Relaxed surfaces of Pt2GeAl (Pmc21)

Miller indices refer to the conventional cell with roughly a = 3.6 Å, b = 6.3 Å, c = 5.6 Å. A slab's termination, or an adsorbate's site, needn't be the most stable one. Unless it was free, the lattice is the bulk crystal's, which may come from another functional.

A (110) slab (6 Al, 6 Ge and 12 Pt atoms), relaxed in RPBE:
24
Lattice="5.7144 0 0 0 7.3184 0 0 0 22.7303" pbc="T T F"
Ge 4.637 0.026 7.157
Al 3.852 3.711 7.517
Pt 2.813 1.523 8.132
Pt 5.671 2.121 8.147
Pt 0.02 5.255 8.064
Pt 2.877 5.863 8.29
Ge 1.686 3.676 9.108
Al 1.013 0.036 9.172
Al 4.136 1.823 10.221
Ge 4.638 5.515 10.333
Pt 2.863 7.104 11.221
Pt 0.057 3.457 11.38
Pt 2.915 3.861 11.351
Pt 0.006 0.215 11.51
Ge 1.781 1.804 12.397
Al 1.279 5.495 12.509
Ge 4.543 3.642 13.623
Al 3.87 7.283 13.559
Pt 0.02 1.455 14.441
Pt 2.813 5.198 14.584
Pt 5.67 5.795 14.598
Pt 2.877 2.064 14.666
Al 0.995 3.607 15.214
Ge 1.78 7.293 15.573

A (110) slab with O added as an adsorbate (12 Al, 12 Ge, 1 O and 24 Pt atoms), relaxed in RPBE with the first 24 atoms held:
49
Lattice="5.7144 7.3184 0 -5.7144 7.3184 0 0 0 22.7303" pbc="T T F"
Ge -1.078 7.344 5.907
Ge 4.637 7.344 5.907
Al -1.862 3.711 6.267
Al -1.862 11.029 6.267
Pt 0.02 5.255 6.814
Pt 0.02 12.573 6.814
Pt -0.044 2.121 6.897
Pt -2.902 8.842 6.882
Pt 2.813 8.842 6.882
Pt -0.044 9.439 6.897
Pt -2.838 5.863 7.04
Pt 2.877 5.863 7.04
Ge 1.686 3.676 7.858
Al -4.702 7.354 7.922
Al 1.013 7.354 7.922
Ge 1.686 10.995 7.858
Al -1.579 9.142 8.971
Al 4.136 9.142 8.971
Ge -1.076 5.515 9.083
Ge -1.076 12.833 9.083
Pt -2.851 7.104 9.971
Pt 2.863 7.104 9.971
Pt 0.057 3.457 10.13
Pt 0.057 10.776 10.13
Pt -2.801 3.868 10.106
Pt 2.929 3.867 10.074
Pt 0.017 0.232 10.259
Pt 0.008 7.529 10.26
Ge -3.877 9.15 11.132
Ge 1.768 9.151 11.13
Al 1.32 5.489 11.249
Al 1.207 12.783 11.233
Ge -1.203 3.681 12.32
Al 3.868 7.279 12.301
Al -1.831 7.365 12.283
Pt -0.003 8.944 13.01
Pt 0.033 1.504 13.096
Pt -2.914 5.252 13.278
Pt -0.044 5.815 13.295
Pt -0.077 13.107 13.313
Pt 2.888 9.425 13.394
Pt 2.786 5.295 13.485
Pt -2.855 9.401 13.459
Al 0.962 3.637 13.926
Ge -1.131 10.973 14.182
Ge -3.989 7.303 14.264
Ge 1.644 7.436 14.252
Al 1.37 10.992 14.55
O 0.004 10.954 15.667

A (110) slab with O added as an adsorbate (12 Al, 12 Ge, 1 O and 24 Pt atoms), relaxed in RPBE with the first 24 atoms held:
49
Lattice="5.7144 7.3184 0 -5.7144 7.3184 0 0 0 22.7303" pbc="T T F"
Ge -1.078 7.344 5.907
Ge 4.637 7.344 5.907
Al -1.862 3.711 6.267
Al -1.862 11.029 6.267
Pt 0.02 5.255 6.814
Pt 0.02 12.573 6.814
Pt -0.044 2.121 6.897
Pt -2.902 8.842 6.882
Pt 2.813 8.842 6.882
Pt -0.044 9.439 6.897
Pt -2.838 5.863 7.04
Pt 2.877 5.863 7.04
Ge 1.686 3.676 7.858
Al -4.702 7.354 7.922
Al 1.013 7.354 7.922
Ge 1.686 10.995 7.858
Al -1.579 9.142 8.971
Al 4.136 9.142 8.971
Ge -1.076 5.515 9.083
Ge -1.076 12.833 9.083
Pt -2.851 7.104 9.971
Pt 2.863 7.104 9.971
Pt 0.057 3.457 10.13
Pt 0.057 10.776 10.13
Pt 2.914 3.85 10.098
Pt -2.798 3.858 10.102
Pt 0.006 0.196 10.282
Pt 0.006 7.513 10.276
Ge 1.782 9.117 11.148
Ge -3.925 9.118 11.183
Al 1.324 5.488 11.327
Al 1.29 12.815 11.266
Al 3.851 7.247 12.315
Al -1.863 7.347 12.313
Ge -1.218 10.968 12.331
Ge -1.154 3.673 12.38
Pt 0.004 1.516 13.19
Pt 0.038 8.79 13.158
Pt -2.898 5.249 13.349
Pt 2.807 5.262 13.404
Pt -0.059 5.783 13.38
Pt -2.881 9.378 13.421
Pt 2.896 9.362 13.414
Pt -0.049 13.096 13.355
Al 1.001 10.931 13.931
Al 0.853 3.613 14.319
Ge -4.011 7.303 14.346
Ge 1.709 7.325 14.385
O 2.393 3.581 15.127

A (110) slab (12 Al, 12 Ge and 24 Pt atoms), relaxed in RPBE with the first 24 atoms held:
48
Lattice="5.7144 7.3184 0 -5.7144 7.3184 0 0 0 22.7303" pbc="T T F"
Ge -1.078 7.344 5.907
Ge 4.637 7.344 5.907
Al -1.862 3.711 6.267
Al -1.862 11.029 6.267
Pt 0.02 5.255 6.814
Pt 0.02 12.573 6.814
Pt -0.044 2.121 6.897
Pt -2.902 8.842 6.882
Pt 2.813 8.842 6.882
Pt -0.044 9.439 6.897
Pt -2.838 5.863 7.04
Pt 2.877 5.863 7.04
Ge 1.686 3.676 7.858
Al -4.702 7.354 7.922
Al 1.013 7.354 7.922
Ge 1.686 10.995 7.858
Al -1.579 9.142 8.971
Al 4.136 9.142 8.971
Ge -1.076 5.515 9.083
Ge -1.076 12.833 9.083
Pt -2.851 7.104 9.971
Pt 2.863 7.104 9.971
Pt 0.057 3.457 10.13
Pt 0.057 10.776 10.13
Pt -2.808 3.858 10.107
Pt 2.934 3.865 10.08
Pt 0.018 0.241 10.245
Pt 0.003 7.532 10.269
Ge 1.745 9.124 11.139
Ge -3.879 9.151 11.144
Al 1.319 5.481 11.244
Al 1.185 12.817 11.238
Ge -1.243 3.649 12.337
Al 3.89 7.18 12.266
Al -1.824 7.385 12.259
Pt 0.025 1.441 13.09
Pt 0.023 8.805 13.217
Pt -2.889 5.32 13.254
Pt -0.053 5.802 13.277
Pt 2.84 5.195 13.415
Pt 2.923 9.271 13.379
Pt -2.79 9.424 13.433
Pt -0.065 13.088 13.413
Al 1.133 10.936 13.71
Al 0.97 3.605 13.806
Ge -3.968 7.342 14.313
Ge 1.724 7.275 14.351
Ge -1.232 10.965 14.594

A (110) slab with CO added as an adsorbate (12 Al, 1 C, 12 Ge, 1 O and 24 Pt atoms), relaxed in RPBE with the first 24 atoms held:
50
Lattice="5.7144 7.3184 0 -5.7144 7.3184 0 0 0 22.7303" pbc="T T F"
Ge -1.078 7.344 5.907
Ge 4.637 7.344 5.907
Al -1.862 3.711 6.267
Al -1.862 11.029 6.267
Pt 0.02 5.255 6.814
Pt 0.02 12.573 6.814
Pt -0.044 2.121 6.897
Pt -2.902 8.842 6.882
Pt 2.813 8.842 6.882
Pt -0.044 9.439 6.897
Pt -2.838 5.863 7.04
Pt 2.877 5.863 7.04
Ge 1.686 3.676 7.858
Al -4.702 7.354 7.922
Al 1.013 7.354 7.922
Ge 1.686 10.995 7.858
Al -1.579 9.142 8.971
Al 4.136 9.142 8.971
Ge -1.076 5.515 9.083
Ge -1.076 12.833 9.083
Pt -2.851 7.104 9.971
Pt 2.863 7.104 9.971
Pt 0.057 3.457 10.13
Pt 0.057 10.776 10.13
Pt -2.811 3.862 10.109
Pt 2.915 3.862 10.121
Pt 0.019 0.234 10.272
Pt -0.008 7.533 10.264
Ge 1.775 9.113 11.146
Al 1.264 5.499 11.236
Al 1.263 12.832 11.236
Ge -3.876 9.125 11.279
Ge -1.22 3.681 12.345
Al -1.89 7.336 12.318
Al 3.843 7.324 12.284
Ge -1.257 10.946 12.329
Pt 0.013 1.469 13.147
Pt 0.004 8.785 13.133
Pt -2.945 5.244 13.322
Pt 2.779 5.242 13.314
Pt -0.067 5.834 13.316
Pt -0.115 13.098 13.304
Pt 2.858 9.413 13.417
Pt -2.799 9.42 13.819
Al 0.934 3.644 13.909
Al 0.961 10.94 13.908
Ge 1.758 7.325 14.345
Ge -4.089 7.242 14.353
C -2.239 9.672 15.643
O -1.871 9.815 16.732

A (110) slab with CO added as an adsorbate (12 Al, 1 C, 12 Ge, 1 O and 24 Pt atoms), relaxed in RPBE with the first 24 atoms held:
50
Lattice="5.7144 7.3184 0 -5.7144 7.3184 0 0 0 22.7303" pbc="T T F"
Ge -1.078 7.344 5.907
Ge 4.637 7.344 5.907
Al -1.862 3.711 6.267
Al -1.862 11.029 6.267
Pt 0.02 5.255 6.814
Pt 0.02 12.573 6.814
Pt -0.044 2.121 6.897
Pt -2.902 8.842 6.882
Pt 2.813 8.842 6.882
Pt -0.044 9.439 6.897
Pt -2.838 5.863 7.04
Pt 2.877 5.863 7.04
Ge 1.686 3.676 7.858
Al -4.702 7.354 7.922
Al 1.013 7.354 7.922
Ge 1.686 10.995 7.858
Al -1.579 9.142 8.971
Al 4.136 9.142 8.971
Ge -1.076 5.515 9.083
Ge -1.076 12.833 9.083
Pt -2.851 7.104 9.971
Pt 2.863 7.104 9.971
Pt 0.057 3.457 10.13
Pt 0.057 10.776 10.13
Pt -2.793 3.856 10.098
Pt 2.92 3.856 10.102
Pt 0.007 0.201 10.265
Pt 0.006 7.518 10.266
Ge -3.928 9.12 11.143
Ge 1.78 9.123 11.155
Al 1.291 5.491 11.26
Al 1.3 12.804 11.277
Al -1.847 7.262 12.31
Al 3.869 7.308 12.309
Ge -1.17 3.648 12.38
Ge -1.118 10.973 12.41
Pt 0.037 1.459 13.17
Pt 0.018 8.782 13.155
Pt 2.831 5.209 13.339
Pt -0.029 5.801 13.345
Pt -0.045 13.127 13.34
Pt -2.908 5.174 13.36
Pt -2.817 9.385 13.406
Pt 2.862 9.42 13.412
Al 1.011 3.612 13.947
Al 0.986 10.925 14.14
Ge -3.927 7.291 14.307
Ge 1.785 7.321 14.304
C 0.426 10.808 16.106
O 0.129 10.74 17.214

A (110) slab (12 Al, 12 Ge and 24 Pt atoms), relaxed in RPBE with the first 24 atoms held:
48
Lattice="5.7144 7.3184 0 -5.7144 7.3184 0 0 0 22.7303" pbc="T T F"
Ge -1.078 7.344 5.907
Ge 4.637 7.344 5.907
Al -1.862 3.711 6.267
Al -1.862 11.029 6.267
Pt 0.02 5.255 6.814
Pt 0.02 12.573 6.814
Pt -0.044 2.121 6.897
Pt -2.902 8.842 6.882
Pt 2.813 8.842 6.882
Pt -0.044 9.439 6.897
Pt -2.838 5.863 7.04
Pt 2.877 5.863 7.04
Ge 1.686 3.676 7.858
Al -4.702 7.354 7.922
Al 1.013 7.354 7.922
Ge 1.686 10.995 7.858
Al -1.579 9.142 8.971
Al 4.136 9.142 8.971
Ge -1.076 5.515 9.083
Ge -1.076 12.833 9.083
Pt -2.851 7.104 9.971
Pt 2.863 7.104 9.971
Pt 0.057 3.457 10.13
Pt 0.057 10.776 10.13
Pt -2.798 3.862 10.104
Pt 2.917 3.86 10.103
Pt 0.006 0.212 10.263
Pt 0.004 7.53 10.26
Ge -3.932 9.122 11.145
Ge 1.779 9.121 11.145
Al 1.284 5.496 11.261
Al 1.28 12.814 11.261
Al -1.853 7.278 12.31
Al 3.865 7.285 12.308
Ge -1.179 3.642 12.374
Ge -1.179 10.963 12.373
Pt 0.012 1.456 13.194
Pt 0.006 8.777 13.189
Pt -2.905 5.193 13.347
Pt 2.81 5.202 13.35
Pt -0.049 5.797 13.346
Pt -0.05 13.112 13.347
Pt -2.846 9.386 13.411
Pt 2.866 9.385 13.415
Al 0.987 3.611 13.962
Al 0.984 10.926 13.973
Ge -3.943 7.294 14.308
Ge 1.767 7.298 14.313
